Relaxed structures: LaPtAuSi2

The outermost plane of Au on both faces of a (100) film of LaPtAuSi2 was replaced by Cu, Zn or Pd. The film has 25 atoms in its cell. They relaxed, at the in-plane lattice that an earlier step gave it.

A (100) film of LaPtAuSi2, about 11 Å thick (on the ordered crystal's own axes), relaxed in PBEsol:
25
Lattice="4.3124 0 0 0 9.9365 0 0 0 21.6248" pbc="T T F"
Si 2.156 4.936 6.419
Au 2.156 0.091 6.545
Si 0 1.356 6.523
Pt 0 3.785 6.56
La 0 7.358 6.573
Si 0 4.973 8.638
Pt 2.156 6.11 8.626
Si 2.156 8.514 8.647
Au 0 0.007 8.724
La 2.156 2.558 8.678
Si 0 1.449 10.812
Pt 0 3.859 10.812
Si 2.156 5.022 10.812
La 0 7.403 10.812
Au 2.156 9.928 10.812
Au 0 0.007 12.901
La 2.156 2.558 12.947
Si 0 4.973 12.987
Pt 2.156 6.11 12.999
Si 2.156 8.514 12.978
Au 2.156 0.091 15.08
Si 0 1.356 15.101
Pt 0 3.785 15.064
La 0 7.358 15.052
Si 2.156 4.936 15.206

A (100) film of LaPtAuSi2, about 11 Å thick (on the ordered crystal's own axes), relaxed in r2SCAN:
25
Lattice="4.3124 0 0 0 9.9365 0 0 0 21.6248" pbc="T T F"
Au 2.156 0.088 6.422
Si 2.156 4.94 6.37
Si 0 1.33 6.453
Pt 0 3.77 6.527
La 0 7.372 6.487
La 2.156 2.546 8.648
Si 0 4.977 8.608
Pt 2.156 6.113 8.6
Si 2.156 8.524 8.595
Au 0 0.015 8.709
Si 0 1.455 10.812
Pt 0 3.872 10.812
Si 2.156 5.032 10.812
La 0 7.403 10.812
Au 2.156 9.925 10.812
Au 0 0.015 12.916
La 2.156 2.546 12.977
Si 0 4.977 13.017
Pt 2.156 6.113 13.025
Si 2.156 8.524 13.03
Pt 0 3.77 15.098
La 0 7.372 15.138
Au 2.156 0.088 15.203
Si 0 1.33 15.172
Si 2.156 4.94 15.255

A (100) film of LaPtAuSi2, about 11 Å thick (on the ordered crystal's own axes), with Cu for the outermost Au, relaxed in PBEsol:
25
Lattice="4.3124 0 0 0 9.9365 0 0 0 21.7883" pbc="T T F"
Si 2.156 4.935 6.498
Si 0 1.365 6.638
Pt 0 3.8 6.656
La 0 7.326 6.683
Cu 2.156 0.174 6.893
Si 0 4.967 8.733
Pt 2.156 6.103 8.716
Si 2.156 8.513 8.727
Au 0 9.929 8.735
La 2.156 2.559 8.759
Si 0 1.411 10.894
Pt 0 3.831 10.894
Si 2.156 5.009 10.894
La 0 7.401 10.894
Au 2.156 9.921 10.894
La 2.156 2.559 13.03
Si 0 4.967 13.055
Pt 2.156 6.103 13.073
Si 2.156 8.513 13.061
Au 0 9.929 13.053
Cu 2.156 0.174 14.896
Pt 0 3.8 15.132
La 0 7.326 15.105
Si 0 1.365 15.15
Si 2.156 4.935 15.29

A (100) film of LaPtAuSi2, about 11 Å thick (on the ordered crystal's own axes), with Cu for the outermost Au, relaxed in r2SCAN:
25
Lattice="4.3124 0 0 0 9.9365 0 0 0 21.7883" pbc="T T F"
Si 2.156 4.94 6.451
Si 0 1.337 6.553
Pt 0 3.79 6.625
La 0 7.342 6.599
Cu 2.156 0.163 6.813
Au 0 0.002 8.702
La 2.156 2.549 8.727
Si 0 4.973 8.702
Pt 2.156 6.105 8.695
Si 2.156 8.519 8.684
Si 0 1.414 10.894
Pt 0 3.845 10.894
Si 2.156 5.015 10.894
La 0 7.405 10.894
Au 2.156 9.922 10.894
Au 0 0.002 13.086
La 2.156 2.549 13.062
Si 0 4.973 13.086
Pt 2.156 6.105 13.094
Si 2.156 8.519 13.104
Cu 2.156 0.163 14.976
Si 0 1.337 15.235
Pt 0 3.79 15.164
La 0 7.342 15.189
Si 2.156 4.94 15.338

A (100) film of LaPtAuSi2, about 11 Å thick (on the ordered crystal's own axes), with Zn for the outermost Au, relaxed in PBEsol:
25
Lattice="4.3124 0 0 0 9.9365 0 0 0 21.7883" pbc="T T F"
Zn 2.156 0.107 6.528
Si 2.156 4.944 6.497
Pt 0 3.804 6.643
Si 0 1.356 6.665
La 0 7.354 6.67
La 2.156 2.549 8.733
Si 0 4.973 8.722
Pt 2.156 6.099 8.717
Si 2.156 8.503 8.697
Au 0 0.003 8.827
Si 0 1.46 10.894
Pt 0 3.856 10.894
Si 2.156 5.013 10.894
La 0 7.39 10.894
Au 2.156 9.935 10.894
Au 0 0.003 12.961
La 2.156 2.549 13.055
Si 0 4.973 13.066
Pt 2.156 6.099 13.071
Si 2.156 8.503 13.091
Si 0 1.356 15.123
Pt 0 3.804 15.145
La 0 7.354 15.118
Zn 2.156 0.107 15.26
Si 2.156 4.944 15.291

A (100) film of LaPtAuSi2, about 11 Å thick (on the ordered crystal's own axes), with Zn for the outermost Au, relaxed in r2SCAN:
25
Lattice="4.3124 0 0 0 9.9365 0 0 0 21.7883" pbc="T T F"
Zn 2.156 0.124 6.426
Si 2.156 4.95 6.448
Si 0 1.34 6.603
Pt 0 3.808 6.608
La 0 7.363 6.589
Si 2.156 8.502 8.642
La 2.156 2.538 8.696
Si 0 4.974 8.699
Pt 2.156 6.097 8.7
Au 0 9.935 8.798
Au 2.156 0.004 10.894
Si 0 1.455 10.894
Pt 0 3.857 10.894
Si 2.156 5.012 10.894
La 0 7.392 10.894
Au 0 9.935 12.99
La 2.156 2.538 13.092
Si 0 4.974 13.09
Pt 2.156 6.097 13.089
Si 2.156 8.502 13.146
Si 0 1.34 15.185
Pt 0 3.808 15.18
La 0 7.363 15.199
Si 2.156 4.95 15.34
Zn 2.156 0.124 15.362

A (100) film of LaPtAuSi2, about 11 Å thick (on the ordered crystal's own axes), with Pd for the outermost Au, relaxed in PBEsol:
25
Lattice="4.3124 0 0 0 9.9365 0 0 0 21.7883" pbc="T T F"
Si 2.156 4.946 6.503
Si 0 1.354 6.626
Pt 0 3.806 6.649
La 0 7.33 6.687
Pd 2.156 0.191 6.85
Si 0 4.969 8.741
Pt 2.156 6.116 8.712
Au 0 9.897 8.715
La 2.156 2.551 8.755
Si 2.156 8.526 8.754
Si 0 1.398 10.894
Pt 0 3.825 10.894
Si 2.156 4.999 10.894
La 0 7.394 10.894
Au 2.156 9.927 10.894
La 2.156 2.551 13.033
Si 0 4.969 13.048
Si 2.156 8.526 13.035
Pt 2.156 6.116 13.077
Au 0 9.897 13.073
Pd 2.156 0.191 14.938
Pt 0 3.806 15.14
La 0 7.33 15.101
Si 0 1.354 15.162
Si 2.156 4.946 15.285

A (100) film of LaPtAuSi2, about 11 Å thick (on the ordered crystal's own axes), with Pd for the outermost Au, relaxed in r2SCAN:
25
Lattice="4.3124 0 0 0 9.9365 0 0 0 21.7883" pbc="T T F"
Si 0 1.337 6.536
Si 2.156 4.951 6.456
Pt 0 3.802 6.617
La 0 7.336 6.602
Pd 2.156 0.179 6.776
La 2.156 2.544 8.726
Si 0 4.975 8.714
Pt 2.156 6.118 8.69
Si 2.156 8.532 8.718
Au 0 9.902 8.665
Si 0 1.396 10.894
Pt 0 3.836 10.894
Si 2.156 5.005 10.894
La 0 7.402 10.894
Au 2.156 9.928 10.894
La 2.156 2.544 13.062
Si 0 4.975 13.075
Pt 2.156 6.118 13.098
Si 2.156 8.532 13.07
Au 0 9.902 13.123
Pd 2.156 0.179 15.012
Pt 0 3.802 15.171
La 0 7.336 15.187
Si 0 1.337 15.253
Si 2.156 4.951 15.332
